Relaxed structures from a DFT study of Si on Al's site at the threading edge (a-type) dislocation in AlN (P63mc)

They can include metastable forms and reference structures, such as a clean host or a free molecule. Learned potentials proposed many of the starting structures, and made any amorphous part.

The defect in the dipole's cell (Al339N340Si, net moment 1 μB), relaxed in r2SCAN:
680
Lattice="26.4386 0 -0.0002 1.6211 26.9622 -0.0001 0 0 9.9566" pbc="T T T"
Al 16.797 22.211 0.003
Al 18.664 24.682 0.002
Si 19.88 21.964 0.065
N 11.896 8.861 1.841
N 9.05 9.103 1.82
N 22.269 16.18 1.826
N 23.66 18.9 1.827
N 19.843 22.062 1.758
N 22.116 0.105 1.897
N 18.862 0.188 1.903
N 25.402 0.186 1.897
N 2.277 0.344 1.895
N 15.53 0.412 1.898
N 5.593 0.508 1.894
N 12.208 0.622 1.9
N 8.912 0.705 1.903
N 20.527 2.807 1.893
N 23.736 2.787 1.893
N 0.541 2.871 1.895
N 17.293 2.917 1.897
N 3.824 3.02 1.897
N 13.99 3.123 1.898
N 7.158 3.226 1.891
N 10.617 3.369 1.907
N 19.006 5.532 1.89
N 22.156 5.465 1.888
N 25.305 5.483 1.889
N 2.031 5.59 1.891
N 15.831 5.68 1.894
N 5.205 5.767 1.883
N 12.606 5.929 1.9
N 9.425 6.428 1.888
N 20.684 8.196 1.879
N 23.728 8.161 1.879
N 26.775 8.227 1.881
N 17.672 8.329 1.88
N 3.356 8.386 1.883
N 14.725 8.544 1.875
N 6.317 8.579 1.876
N 22.234 10.873 1.87
N 25.22 10.889 1.871
N 1.74 11.045 1.876
N 19.27 10.995 1.873
N 16.356 11.226 1.876
N 4.67 11.257 1.877
N 13.464 11.468 1.865
N 7.523 11.585 1.86
N 10.543 11.665 1.851
N 23.729 13.543 1.857
N 20.777 13.632 1.862
N 26.657 13.695 1.867
N 3.128 13.931 1.876
N 17.894 13.92 1.877
N 14.974 14.123 1.872
N 6.029 14.184 1.871
N 9.02 14.305 1.867
N 12.031 14.288 1.867
N 25.155 16.313 1.851
N 1.591 16.596 1.873
N 19.441 16.617 1.878
N 4.514 16.82 1.875
N 16.493 16.794 1.874
N 13.532 16.94 1.875
N 7.5 16.958 1.875
N 10.521 16.998 1.875
N 26.41 19.245 1.867
N 21.11 19.284 1.878
N 2.901 19.447 1.876
N 18.096 19.446 1.869
N 5.92 19.593 1.879
N 15.097 19.589 1.883
N 8.982 19.671 1.881
N 12.051 19.669 1.881
N 24.055 21.725 1.901
N 27.369 21.977 1.892
N 4.154 22.152 1.888
N 16.8 22.187 1.892
N 7.35 22.287 1.888
N 10.517 22.342 1.888
N 13.665 22.308 1.889
N 22.08 24.371 1.903
N 25.449 24.454 1.902
N 2.352 24.647 1.894
N 18.679 24.695 1.901
N 5.645 24.815 1.892
N 15.387 24.882 1.898
N 8.916 24.963 1.895
N 12.142 24.992 1.896
Al 22.254 17.896 2.431
Al 22.725 20.407 2.444
Al 18.335 21.215 2.442
Al 20.295 23.716 2.432
Al 22.124 1.921 2.473
Al 18.894 2.002 2.475
Al 25.373 1.986 2.475
Al 2.211 2.129 2.478
Al 15.598 2.206 2.475
Al 5.51 2.279 2.483
Al 12.261 2.432 2.474
Al 8.915 2.531 2.477
Al 20.565 4.609 2.476
Al 23.732 4.589 2.476
Al 0.473 4.665 2.479
Al 17.383 4.72 2.476
Al 3.652 4.803 2.485
Al 14.151 4.918 2.474
Al 10.818 5.196 2.47
Al 19.135 7.33 2.478
Al 22.194 7.261 2.477
Al 25.269 7.28 2.478
Al 1.896 7.385 2.483
Al 16.114 7.476 2.479
Al 4.918 7.551 2.491
Al 13.165 7.695 2.477
Al 7.913 7.823 2.493
Al 10.39 8.041 2.455
Al 23.73 9.948 2.475
Al 20.718 9.987 2.475
Al 26.74 10.017 2.478
Al 17.745 10.127 2.476
Al 3.272 10.182 2.48
Al 14.825 10.347 2.473
Al 6.214 10.398 2.473
Al 11.941 10.62 2.47
Al 9.055 10.788 2.469
Al 22.232 12.65 2.47
Al 25.228 12.665 2.472
Al 1.737 12.835 2.475
Al 19.263 12.783 2.473
Al 16.369 13.031 2.472
Al 4.657 13.06 2.473
Al 13.456 13.248 2.473
Al 7.552 13.338 2.477
Al 10.524 13.409 2.475
Al 23.739 15.297 2.464
Al 20.75 15.401 2.467
Al 26.664 15.473 2.47
Al 3.12 15.73 2.474
Al 17.907 15.731 2.469
Al 14.973 15.91 2.474
Al 6.041 15.96 2.477
Al 9.02 16.074 2.477
Al 12.014 16.057 2.476
Al 25.117 18.07 2.461
Al 1.501 18.39 2.473
Al 19.551 18.453 2.458
Al 4.45 18.604 2.475
Al 16.561 18.58 2.475
Al 7.469 18.737 2.475
Al 13.554 18.72 2.476
Al 10.516 18.776 2.476
Al 25.843 20.97 2.455
Al 2.606 21.212 2.466
Al 5.789 21.372 2.471
Al 15.202 21.371 2.475
Al 8.947 21.454 2.473
Al 12.081 21.454 2.474
Al 23.812 23.527 2.467
Al 27.181 23.751 2.469
Al 4.042 23.93 2.471
Al 16.981 23.968 2.473
Al 7.31 24.074 2.472
Al 10.532 24.132 2.474
Al 13.737 24.099 2.473
Al 22.099 26.22 2.469
Al 25.4 26.263 2.472
Al 2.278 26.431 2.474
Al 18.766 26.472 2.474
Al 5.589 26.597 2.475
Al 15.446 26.677 2.474
Al 8.908 26.762 2.474
Al 12.165 26.797 2.473
Al 6.694 4.876 2.576
N 10.438 8.008 4.316
N 11.941 10.602 4.344
N 9.062 10.766 4.323
N 10.52 13.394 4.348
N 23.745 15.269 4.337
N 20.725 15.364 4.346
N 22.241 17.839 4.297
N 25.107 18.052 4.327
N 18.36 21.214 4.346
N 20.319 23.74 4.35
N 22.126 1.937 4.385
N 18.891 2.019 4.385
N 25.375 2.008 4.383
N 2.213 2.157 4.383
N 15.599 2.228 4.386
N 5.522 2.32 4.388
N 12.26 2.457 4.393
N 8.909 2.561 4.398
N 20.568 4.616 4.378
N 23.734 4.598 4.378
N 0.474 4.678 4.378
N 17.388 4.727 4.38
N 3.66 4.823 4.38
N 14.162 4.926 4.382
N 6.818 4.986 4.358
N 10.832 5.201 4.39
N 19.14 7.321 4.369
N 22.197 7.257 4.37
N 25.27 7.277 4.37
N 1.894 7.378 4.371
N 4.903 7.535 4.368
N 16.131 7.458 4.366
N 7.882 7.734 4.364
N 13.199 7.667 4.358
N 23.732 9.938 4.363
N 20.714 9.972 4.363
N 26.748 10.004 4.364
N 17.736 10.105 4.364
N 3.279 10.164 4.366
N 14.819 10.323 4.363
N 6.22 10.368 4.367
N 22.227 12.632 4.355
N 25.239 12.647 4.355
N 1.752 12.815 4.362
N 19.242 12.755 4.359
N 4.673 13.037 4.366
N 16.352 13.005 4.365
N 13.444 13.23 4.358
N 7.565 13.318 4.353
N 26.675 15.455 4.353
N 3.131 15.709 4.365
N 17.888 15.702 4.363
N 6.052 15.944 4.363
N 14.962 15.894 4.364
N 12.008 16.046 4.361
N 9.022 16.064 4.36
N 1.493 18.371 4.362
N 19.526 18.408 4.359
N 4.448 18.595 4.369
N 16.563 18.573 4.37
N 7.469 18.734 4.369
N 13.554 18.715 4.37
N 10.516 18.774 4.369
N 22.659 20.497 4.373
N 25.813 20.982 4.386
N 2.592 21.22 4.382
N 5.785 21.382 4.379
N 15.218 21.375 4.381
N 8.948 21.463 4.377
N 12.088 21.46 4.378
N 23.798 23.558 4.395
N 27.172 23.777 4.385
N 4.039 23.954 4.383
N 16.992 23.983 4.391
N 7.312 24.096 4.383
N 10.535 24.148 4.383
N 13.742 24.113 4.385
N 22.096 26.239 4.393
N 25.399 26.29 4.388
N 2.279 26.461 4.384
N 18.769 26.495 4.388
N 5.592 26.628 4.384
N 15.447 26.7 4.389
N 8.911 26.789 4.388
N 12.165 26.818 4.389
Al 5.227 5.769 4.944
Al 12.629 5.938 4.944
Al 9.46 6.503 4.927
Al 9.066 9.055 4.939
Al 23.602 18.874 4.933
Al 22.121 0.131 4.962
Al 18.86 0.217 4.962
Al 25.406 0.213 4.962
Al 2.277 0.373 4.963
Al 15.529 0.439 4.967
Al 5.593 0.541 4.962
Al 12.207 0.647 4.963
Al 8.914 0.725 4.961
Al 20.528 2.824 4.962
Al 23.739 2.806 4.962
Al 0.541 2.893 4.961
Al 17.293 2.939 4.96
Al 3.822 3.045 4.957
Al 13.993 3.146 4.959
Al 7.154 3.282 4.95
Al 10.621 3.393 4.957
Al 19.011 5.538 4.96
Al 22.158 5.473 4.962
Al 25.305 5.493 4.962
Al 2.029 5.599 4.96
Al 15.842 5.687 4.955
Al 20.685 8.191 4.964
Al 23.729 8.159 4.964
Al 26.777 8.224 4.965
Al 17.674 8.317 4.964
Al 3.356 8.378 4.966
Al 14.732 8.523 4.962
Al 6.33 8.551 4.961
Al 11.903 8.839 4.951
Al 22.231 10.863 4.964
Al 25.226 10.879 4.965
Al 1.75 11.031 4.965
Al 19.259 10.977 4.964
Al 4.683 11.236 4.964
Al 16.345 11.203 4.962
Al 13.454 11.448 4.96
Al 7.544 11.555 4.962
Al 10.538 11.641 4.958
Al 23.732 13.527 4.962
Al 20.763 13.609 4.963
Al 26.668 13.68 4.962
Al 3.143 13.91 4.963
Al 17.878 13.892 4.959
Al 14.96 14.101 4.963
Al 6.048 14.162 4.965
Al 9.024 14.291 4.962
Al 12.02 14.27 4.963
Al 22.261 16.158 4.954
Al 25.151 16.299 4.958
Al 1.595 16.575 4.963
Al 19.43 16.575 4.955
Al 4.521 16.802 4.967
Al 16.488 16.772 4.966
Al 7.504 16.946 4.966
Al 13.525 16.925 4.967
Al 10.519 16.988 4.965
Al 21.135 19.148 4.98
Al 26.371 19.218 4.967
Al 2.882 19.432 4.97
Al 18.119 19.423 4.975
Al 5.913 19.588 4.969
Al 15.102 19.576 4.97
Al 8.98 19.668 4.967
Al 12.052 19.664 4.968
Al 24.03 21.727 4.954
Al 27.352 21.986 4.962
Al 4.146 22.165 4.966
Al 16.82 22.19 4.971
Al 7.349 22.298 4.966
Al 10.52 22.349 4.966
Al 13.673 22.313 4.969
Al 22.092 24.406 4.962
Al 25.45 24.481 4.962
Al 2.349 24.672 4.964
Al 18.682 24.719 4.972
Al 5.644 24.839 4.965
Al 15.388 24.9 4.967
Al 8.918 24.981 4.964
Al 12.144 25.007 4.965
Al 19.827 22.109 5.051
N 11.896 8.861 6.82
N 9.05 9.103 6.798
N 22.234 10.873 6.848
N 25.22 10.889 6.849
N 13.464 11.468 6.844
N 7.523 11.585 6.838
N 10.544 11.665 6.83
N 23.729 13.543 6.836
N 20.777 13.63 6.84
N 26.657 13.696 6.845
N 6.029 14.184 6.85
N 9.02 14.305 6.846
N 12.031 14.288 6.845
N 22.27 16.181 6.81
N 25.155 16.315 6.829
N 23.655 18.899 6.788
N 26.409 19.246 6.846
N 19.949 21.99 6.815
N 22.116 0.105 6.879
N 18.863 0.188 6.879
N 25.403 0.186 6.876
N 2.277 0.344 6.873
N 15.536 0.405 6.879
N 5.593 0.508 6.873
N 12.21 0.62 6.879
N 8.913 0.704 6.881
N 20.527 2.807 6.872
N 23.735 2.787 6.872
N 0.541 2.871 6.873
N 17.294 2.916 6.875
N 3.824 3.02 6.875
N 13.991 3.121 6.877
N 7.158 3.225 6.87
N 10.618 3.368 6.886
N 19.006 5.531 6.869
N 22.156 5.465 6.867
N 25.305 5.483 6.867
N 2.031 5.59 6.869
N 15.831 5.68 6.873
N 5.206 5.767 6.861
N 12.606 5.928 6.879
N 9.425 6.428 6.866
N 20.684 8.196 6.858
N 23.728 8.161 6.858
N 26.775 8.227 6.86
N 17.672 8.329 6.858
N 3.356 8.386 6.861
N 14.725 8.544 6.853
N 6.317 8.579 6.854
N 1.74 11.045 6.854
N 19.269 10.995 6.851
N 16.356 11.225 6.854
N 4.67 11.257 6.855
N 3.128 13.931 6.854
N 17.893 13.918 6.855
N 14.974 14.123 6.851
N 1.591 16.596 6.851
N 19.436 16.607 6.854
N 4.514 16.82 6.854
N 16.494 16.793 6.854
N 13.532 16.94 6.853
N 7.5 16.958 6.853
N 10.521 16.998 6.853
N 21.104 19.242 6.854
N 2.901 19.447 6.854
N 18.101 19.447 6.856
N 5.92 19.593 6.858
N 15.099 19.588 6.859
N 8.983 19.671 6.859
N 12.052 19.669 6.86
N 24.06 21.729 6.867
N 27.37 21.978 6.865
N 4.155 22.153 6.866
N 16.83 22.175 6.867
N 7.351 22.287 6.866
N 10.52 22.341 6.867
N 13.673 22.306 6.868
N 22.078 24.37 6.893
N 25.45 24.455 6.88
N 2.352 24.647 6.872
N 18.702 24.673 6.883
N 5.646 24.815 6.871
N 15.393 24.876 6.874
N 8.916 24.963 6.873
N 12.144 24.991 6.874
Al 10.818 5.195 7.448
Al 10.39 8.041 7.433
Al 11.941 10.62 7.448
Al 9.055 10.788 7.447
Al 22.232 12.649 7.449
Al 23.74 15.296 7.445
Al 20.749 15.399 7.448
Al 26.664 15.473 7.449
Al 22.261 17.893 7.438
Al 25.113 18.074 7.439
Al 22.739 20.415 7.425
Al 25.847 20.974 7.434
Al 2.606 21.212 7.443
Al 18.388 21.218 7.427
Al 5.79 21.372 7.449
Al 15.217 21.371 7.448
Al 23.814 23.525 7.445
Al 20.315 23.658 7.44
Al 27.182 23.751 7.447
Al 4.043 23.93 7.449
Al 16.99 23.959 7.445
Al 22.095 26.215 7.447
Al 22.124 1.92 7.452
Al 18.893 2 7.453
Al 25.373 1.986 7.454
Al 2.211 2.129 7.456
Al 15.6 2.202 7.454
Al 5.511 2.279 7.462
Al 12.262 2.43 7.453
Al 8.915 2.531 7.455
Al 20.565 4.608 7.454
Al 23.732 4.589 7.454
Al 0.473 4.665 7.457
Al 17.383 4.719 7.454
Al 3.652 4.803 7.463
Al 14.152 4.916 7.453
Al 19.134 7.329 7.457
Al 22.194 7.261 7.455
Al 25.269 7.279 7.457
Al 1.896 7.385 7.461
Al 16.114 7.475 7.458
Al 4.918 7.551 7.469
Al 13.165 7.695 7.455
Al 7.913 7.823 7.472
Al 23.73 9.948 7.454
Al 20.718 9.987 7.454
Al 26.741 10.017 7.456
Al 17.745 10.127 7.455
Al 3.272 10.182 7.458
Al 14.825 10.347 7.451
Al 6.214 10.399 7.451
Al 25.228 12.665 7.451
Al 1.737 12.835 7.453
Al 19.263 12.782 7.452
Al 16.368 13.03 7.451
Al 4.657 13.06 7.452
Al 13.456 13.248 7.452
Al 7.552 13.338 7.455
Al 10.524 13.409 7.454
Al 3.12 15.73 7.452
Al 17.904 15.727 7.452
Al 14.973 15.911 7.453
Al 6.041 15.96 7.455
Al 9.02 16.074 7.455
Al 12.014 16.057 7.455
Al 1.501 18.39 7.452
Al 19.543 18.437 7.454
Al 4.45 18.604 7.453
Al 16.563 18.583 7.452
Al 7.47 18.738 7.454
Al 13.556 18.721 7.454
Al 10.516 18.777 7.454
Al 8.948 21.454 7.451
Al 12.086 21.454 7.452
Al 7.311 24.074 7.45
Al 10.533 24.132 7.452
Al 13.74 24.097 7.451
Al 25.4 26.263 7.45
Al 2.279 26.431 7.452
Al 18.775 26.457 7.453
Al 5.589 26.597 7.453
Al 15.449 26.673 7.452
Al 8.909 26.762 7.452
Al 12.166 26.796 7.451
Al 6.694 4.876 7.554
N 6.818 4.986 9.336
N 19.14 7.32 9.347
N 22.196 7.257 9.348
N 25.27 7.277 9.349
N 1.893 7.378 9.349
N 4.903 7.535 9.346
N 16.131 7.458 9.344
N 7.883 7.734 9.343
N 13.199 7.667 9.336
N 10.438 8.008 9.294
N 23.732 9.938 9.341
N 20.714 9.973 9.341
N 26.747 10.004 9.343
N 17.736 10.105 9.343
N 3.279 10.164 9.344
N 14.82 10.323 9.342
N 6.22 10.368 9.346
N 11.942 10.602 9.322
N 9.062 10.766 9.301
N 22.226 12.634 9.333
N 25.236 12.65 9.334
N 1.752 12.815 9.34
N 19.243 12.757 9.337
N 4.673 13.037 9.344
N 16.353 13.007 9.343
N 13.445 13.23 9.336
N 7.566 13.318 9.331
N 10.521 13.394 9.327
N 23.737 15.279 9.316
N 20.723 15.368 9.324
N 26.675 15.453 9.331
N 3.131 15.709 9.343
N 17.892 15.708 9.345
N 6.052 15.944 9.341
N 14.963 15.897 9.343
N 12.008 16.046 9.339
N 9.022 16.064 9.339
N 22.204 17.874 9.297
N 25.105 18.049 9.306
N 1.494 18.37 9.341
N 19.521 18.42 9.343
N 4.449 18.595 9.347
N 16.559 18.582 9.347
N 7.47 18.734 9.347
N 13.553 18.716 9.348
N 10.515 18.774 9.347
N 22.777 20.479 9.331
N 22.121 1.929 9.363
N 18.89 2.009 9.365
N 25.374 2.007 9.361
N 2.213 2.158 9.362
N 15.603 2.221 9.364
N 5.522 2.32 9.366
N 12.26 2.457 9.371
N 8.909 2.561 9.376
N 20.567 4.613 9.357
N 23.733 4.596 9.356
N 0.473 4.678 9.356
N 17.389 4.725 9.358
N 3.66 4.823 9.358
N 14.163 4.925 9.36
N 10.833 5.201 9.368
N 25.843 20.988 9.364
N 2.6 21.22 9.359
N 18.354 21.269 9.366
N 5.787 21.382 9.357
N 15.215 21.377 9.356
N 8.948 21.462 9.355
N 12.086 21.46 9.355
N 23.81 23.549 9.375
N 20.285 23.608 9.387
N 27.178 23.778 9.364
N 4.041 23.955 9.361
N 16.976 23.988 9.364
N 7.313 24.096 9.361
N 10.534 24.148 9.361
N 13.738 24.114 9.363
N 22.082 26.209 9.372
N 25.398 26.287 9.366
N 2.279 26.462 9.362
N 18.776 26.465 9.367
N 5.592 26.628 9.363
N 15.445 26.701 9.367
N 8.911 26.789 9.366
N 12.164 26.819 9.367
Al 22.116 0.12 9.938
Al 18.856 0.204 9.943
Al 25.405 0.213 9.94
Al 2.277 0.373 9.941
Al 15.531 0.43 9.942
Al 5.593 0.541 9.94
Al 12.206 0.648 9.941
Al 8.913 0.725 9.939
Al 20.526 2.82 9.94
Al 23.736 2.803 9.939
Al 0.54 2.893 9.94
Al 17.294 2.936 9.939
Al 3.822 3.045 9.935
Al 13.994 3.144 9.937
Al 7.154 3.282 9.929
Al 10.622 3.394 9.935
Al 19.011 5.537 9.938
Al 22.157 5.472 9.94
Al 25.304 5.492 9.94
Al 2.029 5.599 9.938
Al 15.842 5.686 9.933
Al 5.227 5.769 9.923
Al 12.63 5.937 9.922
Al 9.46 6.503 9.905
Al 20.685 8.191 9.942
Al 23.729 8.159 9.942
Al 26.776 8.224 9.943
Al 17.675 8.317 9.942
Al 3.356 8.378 9.945
Al 14.733 8.523 9.94
Al 6.33 8.551 9.939
Al 11.904 8.839 9.929
Al 9.067 9.055 9.917
Al 22.231 10.864 9.942
Al 25.225 10.881 9.943
Al 1.75 11.031 9.944
Al 19.259 10.979 9.943
Al 4.683 11.235 9.942
Al 16.346 11.204 9.94
Al 13.454 11.448 9.938
Al 7.544 11.554 9.94
Al 10.538 11.641 9.936
Al 23.729 13.534 9.94
Al 20.763 13.615 9.941
Al 26.667 13.68 9.941
Al 3.142 13.91 9.942
Al 17.88 13.897 9.938
Al 14.961 14.103 9.941
Al 6.048 14.161 9.943
Al 9.024 14.291 9.94
Al 12.021 14.271 9.941
Al 22.252 16.181 9.927
Al 25.151 16.299 9.936
Al 1.595 16.575 9.941
Al 19.437 16.595 9.932
Al 4.521 16.801 9.945
Al 16.49 16.777 9.943
Al 7.504 16.946 9.944
Al 13.525 16.925 9.945
Al 10.519 16.988 9.944
Al 23.598 18.868 9.921
Al 26.372 19.219 9.942
Al 21.119 19.312 9.919
Al 2.884 19.432 9.948
Al 5.914 19.588 9.947
Al 15.099 19.58 9.95
Al 8.98 19.668 9.945
Al 12.05 19.665 9.946
Al 24.068 21.715 9.932
Al 27.365 21.987 9.942
Al 4.15 22.165 9.944
Al 7.35 22.298 9.944
Al 10.519 22.349 9.944
Al 13.669 22.313 9.945
Al 22.106 24.373 9.945
Al 25.455 24.48 9.941
Al 2.351 24.673 9.943
Al 5.645 24.84 9.943
Al 15.381 24.905 9.945
Al 8.918 24.981 9.943
Al 12.141 25.008 9.943
Al 18.116 19.427 9.95
